Relaxed structures: Fm-3m TiN(100) on Pm-3m ScRh3(100)

8 cells of TiN(100) on 5 of ScRh3(100), with [010] along [012]; the film is strained by +2.8% and +2.8% in the plane and −0.9% along its normal. The learned potential PET-MAD placed the film on the substrate, for up to three pairs of terminations. DFT then relaxed up to 6 Å on each side of the interface, with the rest of the substrate held and the rest of the film rigid, and the same atoms of each slab alone.

The interface (48 N, 45 Rh, 15 Sc and 48 Ti atoms), relaxed in r2SCAN+rVV10:
156
Lattice="3.8909 7.7817 0 -7.7817 3.8909 0 0 0 35.84" pbc="T T F"
Rh -1.944 1.946 6.83
Sc -7.779 3.891 6.804
Sc -3.888 3.891 6.804
Sc 0.003 3.891 6.804
Rh -5.835 5.836 6.83
Rh -1.944 5.836 6.83
Rh 1.947 5.836 6.83
Sc -3.888 7.782 6.804
Sc 0.003 7.782 6.804
Rh -1.944 9.727 6.83
Rh -3.891 1.946 8.714
Rh 0 1.946 8.714
Rh -5.836 3.89 8.713
Rh -1.945 3.89 8.713
Rh 1.946 3.891 8.713
Rh -3.891 5.837 8.714
Rh 0 5.837 8.714
Rh -1.945 7.781 8.713
Rh 1.946 7.781 8.713
Rh -3.891 9.728 8.714
Rh -1.946 1.947 10.641
Rh -5.837 5.838 10.641
Rh -1.946 5.838 10.641
Rh 1.945 5.838 10.641
Rh -1.946 9.729 10.641
Sc -0.002 0.003 10.658
Sc -3.893 3.894 10.658
Sc -0.002 3.894 10.658
Sc -3.893 7.784 10.658
Sc -0.002 7.784 10.658
Rh -3.892 1.948 12.596
Rh 0.014 1.931 12.584
Rh -5.855 3.877 12.584
Rh -1.944 3.896 12.569
Rh 1.944 3.893 12.597
Rh -3.889 5.835 12.569
Rh -0.004 5.841 12.569
Rh -1.95 7.781 12.569
Rh 1.961 7.799 12.584
Rh -3.908 9.746 12.584
Rh -1.891 1.963 14.519
Sc -0.063 3.886 14.463
Sc -3.9 3.954 14.463
Rh -5.823 5.782 14.519
Rh 1.927 5.894 14.519
Sc 0.005 7.722 14.462
Sc -3.831 7.791 14.462
Rh -2.003 9.714 14.519
Sc -0.002 0.002 14.569
Rh -1.948 5.839 14.571
Rh -3.893 1.947 16.19
Rh 1.946 3.893 16.189
Rh 0.094 1.967 16.564
Rh -5.821 3.798 16.563
Rh -2.158 3.889 16.567
Rh 0.001 5.628 16.567
Rh -3.898 6.048 16.568
Rh -1.739 7.788 16.568
Rh 1.924 7.88 16.564
Rh -3.988 9.712 16.562
Ti 3.884 7.783 18.49
N 0.944 1.975 18.599
N -5.818 2.94 18.598
Ti -0.991 2.931 18.603
N -2.911 3.873 18.603
Ti 1.932 3.897 18.619
Ti -4.858 4.876 18.602
N 0.011 4.882 18.603
Ti -1.952 5.838 18.554
N -3.92 6.795 18.604
Ti 0.95 6.805 18.602
N -0.998 7.804 18.604
Ti -2.92 8.74 18.602
N 1.909 8.737 18.599
N -4.853 9.702 18.598
Ti -0.012 9.732 18.619
N -1.956 5.84 20.632
N 3.881 7.785 20.608
Ti 0.935 1.886 20.686
N -0.981 2.918 20.656
Ti -2.909 3.935 20.693
N 1.936 3.893 20.671
N -4.874 4.866 20.656
Ti -0.05 4.885 20.693
Ti 2.938 5.9 20.685
Ti -3.86 6.793 20.693
N 0.965 6.814 20.656
Ti -1.001 7.743 20.693
Ti 1.998 8.727 20.686
N -2.929 8.757 20.656
N -0.009 9.729 20.671
Ti -2.017 10.731 20.685
Ti -3.905 1.953 22.747
Ti 1.931 3.899 22.748
N 0.966 1.958 22.765
N -5.836 2.917 22.766
Ti -0.986 2.938 22.758
N -2.932 3.885 22.768
Ti -4.863 4.866 22.758
N 0 4.862 22.768
Ti -1.95 5.834 22.755
N 2.905 5.83 22.766
N -3.91 6.816 22.768
Ti 0.949 6.803 22.758
N -0.979 7.794 22.768
Ti 3.886 7.78 22.753
Ti -2.922 8.751 22.758
N 1.926 8.761 22.766
N -0.008 0.003 24.834
N -0.98 2.921 24.834
N 1.938 3.894 24.834
N -4.871 4.866 24.834
N -1.953 5.839 24.834
N 0.965 6.812 24.834
N -2.926 8.757 24.834
N -0.008 9.73 24.834
Ti 0.962 1.948 24.858
Ti -2.929 3.893 24.858
Ti -0.011 4.866 24.858
Ti 2.907 5.839 24.858
Ti -3.902 6.812 24.858
Ti -0.984 7.784 24.858
Ti 1.934 8.757 24.858
Ti -1.957 10.702 24.858
N 0.965 1.947 26.943
Ti -0.982 2.919 26.923
N -2.926 3.893 26.943
Ti 1.936 3.892 26.923
Ti -4.873 4.865 26.923
N -0.008 4.866 26.943
Ti -1.955 5.838 26.923
N 2.91 5.838 26.943
N -3.899 6.811 26.943
Ti 0.964 6.81 26.923
N -0.981 7.784 26.943
Ti 3.882 7.783 26.923
Ti -2.927 8.756 26.923
N 1.937 8.757 26.943
Ti -0.009 9.728 26.923
N -1.953 10.702 26.943
Ti 0.965 1.946 28.897
Ti -2.925 3.892 28.897
Ti -0.007 4.864 28.897
Ti 2.911 5.837 28.897
Ti -3.898 6.81 28.897
Ti -0.98 7.782 28.897
Ti 1.938 8.755 28.897
Ti -1.953 10.701 28.897
N -0.005 0.004 29.053
N -3.896 1.949 29.053
N -0.978 2.922 29.053
N 1.94 3.894 29.053
N -4.869 4.867 29.053
N -1.951 5.84 29.053
N 0.967 6.812 29.053
N -2.924 8.758 29.053

The strained slab of Fm-3m TiN(100) alone (48 N and 48 Ti atoms), relaxed in r2SCAN+rVV10:
96
Lattice="3.8909 7.7817 0 -7.7817 3.8909 0 0 0 24" pbc="T T F"
N -1.956 0.979 6.756
N 0.962 1.951 6.756
N -5.847 2.924 6.756
N -2.929 3.897 6.756
N -0.011 4.869 6.756
N 2.907 5.842 6.756
N -3.902 6.815 6.756
N -0.984 7.788 6.756
Ti -0.011 0.006 6.901
Ti -3.902 1.951 6.901
Ti -0.984 2.924 6.901
Ti 1.935 3.897 6.901
Ti -4.875 4.869 6.901
Ti -1.956 5.842 6.901
Ti 0.962 6.815 6.901
Ti -2.929 8.76 6.901
N -0.011 0.006 8.852
Ti -1.956 0.979 8.903
N -3.902 1.951 8.852
Ti 0.962 1.951 8.903
Ti -5.847 2.924 8.903
N -0.984 2.924 8.852
Ti -2.929 3.897 8.903
N 1.935 3.897 8.852
N -4.874 4.87 8.852
Ti -0.011 4.87 8.903
N -1.956 5.842 8.852
Ti 2.907 5.842 8.903
Ti -3.902 6.815 8.903
N 0.962 6.815 8.852
Ti -0.984 7.788 8.903
N -2.929 8.76 8.852
Ti -0.01 0.006 10.947
Ti -3.901 1.951 10.947
Ti -0.983 2.924 10.947
Ti 1.935 3.897 10.947
Ti -4.874 4.87 10.947
Ti -1.956 5.842 10.947
Ti 0.962 6.815 10.947
Ti -2.929 8.761 10.947
N -1.956 0.979 10.983
N 0.962 1.951 10.983
N -5.847 2.924 10.983
N -2.929 3.897 10.983
N -0.011 4.87 10.983
N 2.907 5.842 10.983
N -3.902 6.815 10.983
N -0.984 7.788 10.983
N -0.009 0.006 13.033
N -3.9 1.952 13.033
N -0.981 2.924 13.033
N 1.937 3.897 13.033
N -4.872 4.87 13.033
N -1.954 5.842 13.033
N 0.964 6.815 13.033
N -2.927 8.761 13.033
Ti -1.958 0.979 13.056
Ti 0.96 1.951 13.056
Ti -5.849 2.924 13.056
Ti -2.93 3.897 13.056
Ti -0.012 4.87 13.056
Ti 2.906 5.842 13.056
Ti -3.903 6.815 13.056
Ti -0.985 7.788 13.056
Ti -0.01 0.004 15.121
N -1.955 0.978 15.141
Ti -3.901 1.95 15.121
N 0.964 1.951 15.141
N -5.846 2.924 15.141
Ti -0.983 2.923 15.121
N -2.927 3.896 15.141
Ti 1.935 3.895 15.121
Ti -4.874 4.868 15.121
N -0.009 4.869 15.141
Ti -1.956 5.841 15.121
N 2.909 5.842 15.141
N -3.9 6.814 15.141
Ti 0.962 6.814 15.121
N -0.982 7.787 15.141
Ti -2.929 8.759 15.121
Ti -1.954 0.977 17.095
Ti 0.964 1.949 17.095
Ti -5.845 2.922 17.095
Ti -2.927 3.895 17.095
Ti -0.008 4.868 17.095
Ti 2.91 5.84 17.095
Ti -3.899 6.813 17.095
Ti -0.981 7.786 17.095
N -0.006 0.007 17.251
N -3.897 1.952 17.251
N -0.979 2.925 17.251
N 1.939 3.898 17.251
N -4.87 4.87 17.251
N -1.952 5.843 17.251
N 0.966 6.816 17.251
N -2.925 8.761 17.251

The interface (48 N, 45 Rh, 15 Sc and 48 Ti atoms), relaxed in r2SCAN+rVV10:
156
Lattice="3.8909 7.7817 0 -7.7817 3.8909 0 0 0 35.84" pbc="T T F"
Rh -3.889 1.945 6.736
Rh 0.002 1.945 6.736
Rh -5.834 3.884 6.737
Rh -1.943 3.884 6.737
Rh -3.889 5.836 6.736
Rh 0.002 5.836 6.736
Rh -5.834 7.775 6.737
Rh -1.943 7.775 6.737
Rh 1.948 7.775 6.737
Rh -3.889 9.727 6.736
Rh -1.945 1.944 8.563
Sc -7.779 3.893 8.588
Sc -3.889 3.893 8.588
Sc 0.002 3.893 8.588
Rh -5.835 5.835 8.563
Rh -1.944 5.835 8.563
Rh 1.946 5.835 8.563
Sc -3.889 7.784 8.588
Sc 0.002 7.784 8.588
Rh -1.945 9.726 8.563
Rh -3.889 1.944 10.51
Rh 0.001 1.944 10.51
Rh -5.836 3.887 10.51
Rh -1.945 3.887 10.51
Rh -3.889 5.835 10.51
Rh 0.001 5.835 10.51
Rh -5.836 7.778 10.51
Rh -1.945 7.778 10.51
Rh 1.946 7.778 10.51
Rh -3.889 9.726 10.51
Sc 0.016 0.037 12.423
Sc -3.907 3.852 12.423
Sc -0.037 3.906 12.423
Rh -5.817 5.836 12.428
Rh 1.948 5.816 12.429
Rh -1.947 5.854 12.428
Sc 0.038 7.765 12.423
Rh -1.964 9.724 12.429
Rh -1.945 1.944 12.464
Sc -3.891 7.781 12.483
Rh 0.096 2.008 14.377
Rh -5.838 3.891 14.441
Rh 1.822 3.901 14.368
Rh -2.008 3.989 14.377
Rh -3.902 5.713 14.368
Rh 0.001 5.837 14.442
Rh 2.007 7.686 14.378
Rh -1.82 7.771 14.367
Rh -0.099 9.666 14.38
Rh -3.881 9.851 14.367
Sc -3.888 7.783 15.751
Rh -1.947 1.949 15.975
Sc 0.138 0.4 16.358
Sc -4.032 3.503 16.357
Sc -0.399 4.034 16.358
Sc 0.398 7.644 16.359
Rh 1.926 5.363 16.714
Rh -5.375 5.829 16.71
Rh -1.926 6.311 16.711
Rh -2.419 9.752 16.712
Ti -1.948 1.955 18.404
N -0.012 0.9 18.634
N -3.885 3.011 18.633
N -0.893 3.891 18.635
N 0.889 7.8 18.634
N 1.943 4.884 18.703
N -4.876 5.847 18.699
N -1.95 6.81 18.7
Ti -3.892 7.793 18.724
N -2.912 9.737 18.701
Ti 0.977 2.913 18.752
Ti -5.839 3.901 18.79
Ti -2.906 4.882 18.754
Ti -0.005 5.846 18.792
Ti 2.894 6.813 18.755
Ti -0.982 8.782 18.752
N -1.949 1.957 20.691
N 0.974 2.916 20.747
N -2.907 4.879 20.747
N 2.9 6.815 20.748
N -3.894 7.794 20.737
N -0.981 8.78 20.746
Ti -0.08 1.017 20.762
Ti -3.816 2.898 20.762
Ti -1.006 3.821 20.762
N -5.839 3.901 20.761
Ti 1.988 4.837 20.789
N -0.004 5.847 20.762
Ti -4.835 5.894 20.788
Ti -1.995 6.856 20.788
Ti 1 7.872 20.762
Ti -2.956 9.693 20.788
Ti 0.944 2.911 22.838
Ti -5.84 3.904 22.839
Ti -2.905 4.853 22.838
Ti -0.007 5.853 22.839
Ti 2.896 6.85 22.838
Ti -3.891 7.791 22.849
Ti -0.948 8.778 22.837
N -0.004 0.981 22.854
Ti -1.949 1.954 22.851
N -3.894 2.934 22.854
N -0.973 3.902 22.855
N 1.935 4.882 22.854
N -4.873 5.841 22.854
N -1.943 6.814 22.854
N 0.966 7.794 22.855
N -2.916 9.746 22.853
Ti -0.005 0.984 24.942
N -1.947 1.957 24.918
Ti -3.896 2.93 24.942
N 0.971 2.93 24.918
N -5.838 3.902 24.918
Ti -0.978 3.902 24.942
N -2.92 4.875 24.918
Ti 1.94 4.875 24.942
Ti -4.869 5.848 24.942
N -0.002 5.848 24.918
Ti -1.95 6.82 24.942
N 2.917 6.821 24.918
N -3.892 7.793 24.918
Ti 0.968 7.793 24.942
N -0.974 8.766 24.918
Ti -2.923 9.739 24.942
N -0.002 0.984 27.026
Ti -1.949 1.956 27.006
N -3.893 2.929 27.026
Ti 0.97 2.928 27.006
Ti -5.839 3.901 27.006
N -0.975 3.902 27.026
Ti -2.921 4.874 27.006
N 1.944 4.875 27.026
N -4.865 5.847 27.026
Ti -0.003 5.846 27.006
N -1.947 6.82 27.026
Ti 2.915 6.819 27.006
Ti -3.894 7.792 27.006
N 0.971 7.793 27.026
Ti -0.976 8.764 27.006
N -2.92 9.738 27.026
Ti -0.001 0.982 28.981
Ti -3.892 2.928 28.981
Ti -0.974 3.9 28.981
Ti 1.944 4.873 28.981
Ti -4.865 5.846 28.981
Ti -1.947 6.819 28.981
Ti 0.972 7.791 28.981
Ti -2.919 9.737 28.981
N -1.945 1.958 29.137
N 0.973 2.93 29.137
N -5.836 3.903 29.137
N -2.917 4.876 29.137
N 0.001 5.849 29.137
N 2.919 6.821 29.137
N -3.89 7.794 29.137
N -0.972 8.767 29.137
